Relaxed surfaces of S2InGaSe (P-3m1)

Miller indices refer to the conventional cell with roughly a = 3.8 Å, c = 18.5 Å. A slab's termination, or an adsorbate's site, needn't be the most stable one. Unless it was free, the lattice is the bulk crystal's, which may come from another functional.

A (0001) slab (2 Ga, 2 In, 4 S and 2 Se atoms), relaxed in r2SCAN+rVV10:
10
Lattice="3.823 0 0 -1.9115 3.3108 0 0 0 29.9636" pbc="T T F"
S 0 2.207 7.185
In 0 0 8.408
S 1.911 1.104 10.047
Ga 1.911 1.104 12.237
Se 0 2.207 13.338
Se 1.911 1.104 16.626
Ga 0 2.207 17.726
S 0 2.207 19.917
In 0 0 21.556
S 1.911 1.104 22.778

A (0001) slab (2 Ga, 2 In, 4 S and 2 Se atoms), relaxed in r2SCAN+rVV10:
10
Lattice="3.823 0 0 -1.9115 3.3108 0 0 0 29.6361" pbc="T T F"
Se 1.911 1.104 7.17
Ga 0 2.207 8.274
S 0 2.207 10.464
In 0 0 12.103
S 1.911 1.104 13.324
S 0 2.207 16.312
In 0 0 17.533
S 1.911 1.104 19.172
Ga 1.911 1.104 21.362
Se 0 2.207 22.466

A (0001) slab (4 Ga, 4 In, 8 S and 4 Se atoms), relaxed in r2SCAN+rVV10 with the first 10 atoms held:
20
Lattice="3.823 0 0 -1.9115 3.3108 0 0 0 48.2477" pbc="T T F"
S 0 2.207 16.312
In 0 0 17.533
S 1.911 1.104 19.172
Ga 1.911 1.104 21.362
Se 0 2.207 22.466
Se 1.911 1.104 25.782
Ga 0 2.207 26.885
S 0 2.207 29.076
In 0 0 30.715
S 1.911 1.104 31.936
Se 1.911 1.104 7.17
Ga 0 2.207 8.274
S 0 2.207 10.464
In 0 0 12.103
S 1.911 1.104 13.324
S 0 2.207 34.924
In 0 0 36.144
S 1.911 1.104 37.784
Ga 1.911 1.104 39.974
Se 0 2.207 41.078

A (0001) slab (4 Ga, 4 In, 8 S and 4 Se atoms), relaxed in r2SCAN+rVV10 with the first 10 atoms held:
20
Lattice="3.823 0 0 -1.9115 3.3108 0 0 0 48.5751" pbc="T T F"
Se 1.911 1.104 16.64
Ga 0 2.207 17.743
S 0 2.207 19.934
In 0 0 21.573
S 1.911 1.104 22.794
S 0 2.207 25.782
In 0 0 27.002
S 1.911 1.104 28.641
Ga 1.911 1.104 30.832
Se 0 2.207 31.936
S 0 2.207 7.185
In 0 0 8.408
S 1.911 1.104 10.047
Ga 1.911 1.104 12.237
Se 0 2.207 13.338
Se 1.911 1.104 35.238
Ga 0 2.207 36.338
S 0 2.207 38.528
In 0 0 40.167
S 1.911 1.104 41.39
